Relaxed point defects in GaSiS (R-3m)

Each is one defect in a periodic cell, named by the atoms that it adds and removes. Nearby atoms may have rearranged, and its site needn't be the most stable one. Unless it was free, the lattice is the bulk crystal's, which may come from another functional.

One S vacancy (Ga24S23Si24), relaxed in HSE06:
71
Lattice="11.1415 6.4326 0 0 -12.8651 0 3.7138 -4.2884 -11.5977" pbc="T T T"
S 3.721 -15.025 -9.633
S 5.614 -11.745 -9.624
S 9.253 -11.739 -9.62
S 3.795 -8.594 -9.622
S 11.072 -8.591 -9.621
S 5.619 -5.438 -9.619
S 9.257 -5.436 -9.62
S 13.004 -5.377 -9.637
S 7.437 -2.156 -9.638
S 11.15 -2.157 -9.635
S 13.008 1.057 -9.638
Ga 3.737 -12.855 -8.646
Ga 7.435 -12.861 -8.63
Ga 12.975 -9.657 -8.648
Ga 5.714 -9.585 -8.607
Ga 9.138 -9.568 -8.611
Ga 7.439 -6.613 -8.609
Ga 3.737 -6.453 -8.633
Ga 11.135 -6.453 -8.629
Ga 5.591 -3.254 -8.647
Ga 9.282 -3.253 -8.646
Ga 13.032 -3.226 -8.647
Ga 11.13 0.014 -8.647
Si 3.72 -12.863 -6.235
Si 5.596 -9.639 -6.189
Si 9.258 -9.634 -6.19
Si 7.428 -6.46 -6.189
Si 3.716 -6.437 -6.223
Si 11.14 -6.435 -6.218
Si 5.57 -3.222 -6.237
Si 9.289 -3.223 -6.236
Si 13.002 -3.212 -6.237
Si 7.427 0 -6.219
Si 11.133 0.003 -6.236
Si 12.992 3.222 -6.238
Si 1.862 -13.935 -5.392
Si 3.719 -10.717 -5.404
Si 1.851 -7.502 -5.396
Si 3.708 -4.287 -5.402
Si 7.428 -4.294 -5.405
Si 11.146 -4.288 -5.392
Si 5.57 -1.078 -5.391
Si 9.284 -1.078 -5.392
Si 11.132 2.15 -5.404
Si 7.428 -10.734 -5.339
Si 5.561 -7.502 -5.344
Si 9.292 -7.5 -5.339
Ga 3.709 -10.708 -2.983
Ga 1.845 -7.5 -2.986
Ga 3.706 -4.276 -2.995
Ga 7.424 -4.278 -2.987
Ga 11.134 -4.275 -2.982
Ga 1.852 -1.066 -2.981
Ga 5.56 -1.064 -2.98
Ga 9.281 -1.062 -2.981
Ga 11.128 2.159 -2.984
Ga 5.555 -7.495 -2.943
Ga 9.284 -7.49 -2.937
Ga 7.419 2.147 -2.936
S 1.848 -11.783 -1.986
S 3.691 -8.568 -1.963
S 1.853 -5.352 -1.996
S 5.56 -5.334 -1.978
S 9.278 -5.332 -1.963
S 3.706 -2.138 -1.974
S 7.42 -2.128 -1.984
S 11.134 -2.131 -1.974
S 5.55 1.076 -1.961
S 9.288 1.076 -1.961
S 11.147 4.297 -1.96
S 7.418 -8.563 -1.946
